Relaxed structures: AlAs/Al0.25Ga0.75As0.125P0.875 on Al0.75Ga0.25As(001)

Each layer is strained to the substrate's lattice, and an alloy is one quasirandom cell.

Bulk Al0.25Ga0.75As0.125P0.875, strained in its (001) plane (4 Al, 2 As, 12 Ga and 14 P atoms), relaxed in r2SCAN+rVV10:
32
Lattice="8.0073 0 0 0 8.0073 0 0 0 10.5777" pbc="T T T"
Al 8 0.001 0.67
Ga 4.005 4.009 0.653
Al 8.006 4.003 0.66
Ga 4.012 8.001 0.662
P 2.01 4.01 1.968
P 5.996 4.009 1.968
P 2.011 8.002 1.969
P 5.998 8.003 1.97
Ga 2.047 2.004 3.272
Ga 5.959 1.998 3.262
Ga 2.008 6.004 3.304
Ga 6 6.011 3.293
P 4.012 1.996 4.62
As 7.999 1.993 4.619
P 4.012 6.011 4.618
P 8 6.012 4.615
Ga 4.047 4.004 5.916
Ga 7.966 4.045 5.948
Ga 4.007 8.005 5.948
Al 8.006 7.962 5.986
As 2.011 4.013 7.287
P 5.998 4.011 7.283
P 2.012 8 7.281
P 5.997 8 7.28
Ga 2.003 1.96 8.628
Ga 6.003 2 8.595
Ga 5.996 6.008 8.604
Al 2.008 6.051 8.644
P 4.01 1.995 9.928
P 8 1.995 9.933
P 4.011 6.011 9.927
P 7.997 6.012 9.933

A superlattice of the two layers (30 Al, 27 As, 18 Ga and 21 P atoms), relaxed in r2SCAN:
96
Lattice="8.0073 0 0 0 8.0073 0 0 0 32.8757" pbc="T T T"
Al 0.001 4.05 0.735
Al 4.002 4.007 0.698
Al 0 7.96 0.732
Al 4.002 8.003 0.695
As 2.012 4.013 2.131
As 5.995 4.012 2.128
As 2.011 7.998 2.128
As 5.995 7.998 2.126
Al 2.002 2.001 3.535
Al 6.004 2.001 3.534
Al 2.012 6.006 3.553
Al 5.995 6.006 3.551
As -0.001 2.002 4.952
As 4.003 2.001 4.955
As -0.001 6.006 4.957
As 4.004 6.006 4.975
Al -0.001 0.001 6.372
Al 4.003 0.004 6.379
Al 0 4.003 6.372
Al 4.003 3.999 6.379
As 2 0.001 7.792
As 6.007 0.001 7.792
As 2 4.002 7.792
As 6.007 4.002 7.792
Al 2.001 2.002 9.209
Al 6.006 2.002 9.209
Al 2.001 6.006 9.208
Al 6.005 6.006 9.207
As -0.001 2.002 10.624
As 4.004 2.002 10.625
As -0.001 6.006 10.624
As 4.004 6.006 10.624
Al -0.001 0.001 12.04
Al 4.004 0 12.042
Al 4.004 4.004 12.041
Al 8.006 4.003 12.039
As 2 0.002 13.456
As 6.007 0.002 13.458
As 2 4.002 13.454
As 6.006 4.002 13.457
Al 1.998 2.004 14.874
Al 6.009 2.003 14.878
Al 1.994 6.004 14.867
Al 6.014 6.005 14.871
As 0.002 2.004 16.295
As 4.002 2.004 16.282
As 0.002 6.004 16.293
As 4.002 6.004 16.261
Al 0.005 0 17.704
Al 0.002 4.004 17.71
Ga 4.003 4.015 17.691
Ga 4 7.997 17.686
P 2.014 4.012 19.016
P 5.995 4.012 19.01
P 2.013 8 19.015
P 5.996 8 18.993
Ga 2.052 2.004 20.318
Ga 5.958 1.994 20.298
Ga 5.999 6.015 20.334
Ga 2.01 6.005 20.351
P 4.015 1.995 21.664
As 7.998 1.993 21.66
P 4.014 6.012 21.664
P 7.999 6.015 21.66
Ga 4.05 4.005 22.963
Ga 7.964 4.047 22.992
Ga 4.009 8.005 22.997
Al 8.005 7.964 23.03
As 2.011 4.011 24.334
P 6 4.011 24.332
P 2.01 7.998 24.328
P 5.999 8 24.328
Ga 6.004 1.999 25.644
Ga 2.003 1.956 25.677
Ga 5.996 6.009 25.654
Al 2.008 6.051 25.692
P 4.011 1.994 26.978
P 7.998 1.993 26.984
P 4.012 6.013 26.976
P 7.998 6.013 26.985
Al 7.996 0.001 28.301
Ga 4.005 4.009 28.279
Al 8.005 4.002 28.285
Ga 4.016 8.001 28.294
P 2.009 4.008 29.589
P 5.998 4.007 29.594
P 2.01 8.002 29.593
P 5.998 8.003 29.614
Ga 2.048 2.002 30.894
Ga 5.958 2.005 30.903
Ga 2.007 6.004 30.924
Ga 5.999 6.001 30.932
As 0.002 2.003 32.263
P 4.001 2.003 32.261
P 0.002 6.003 32.253
P 4.001 6.003 32.258
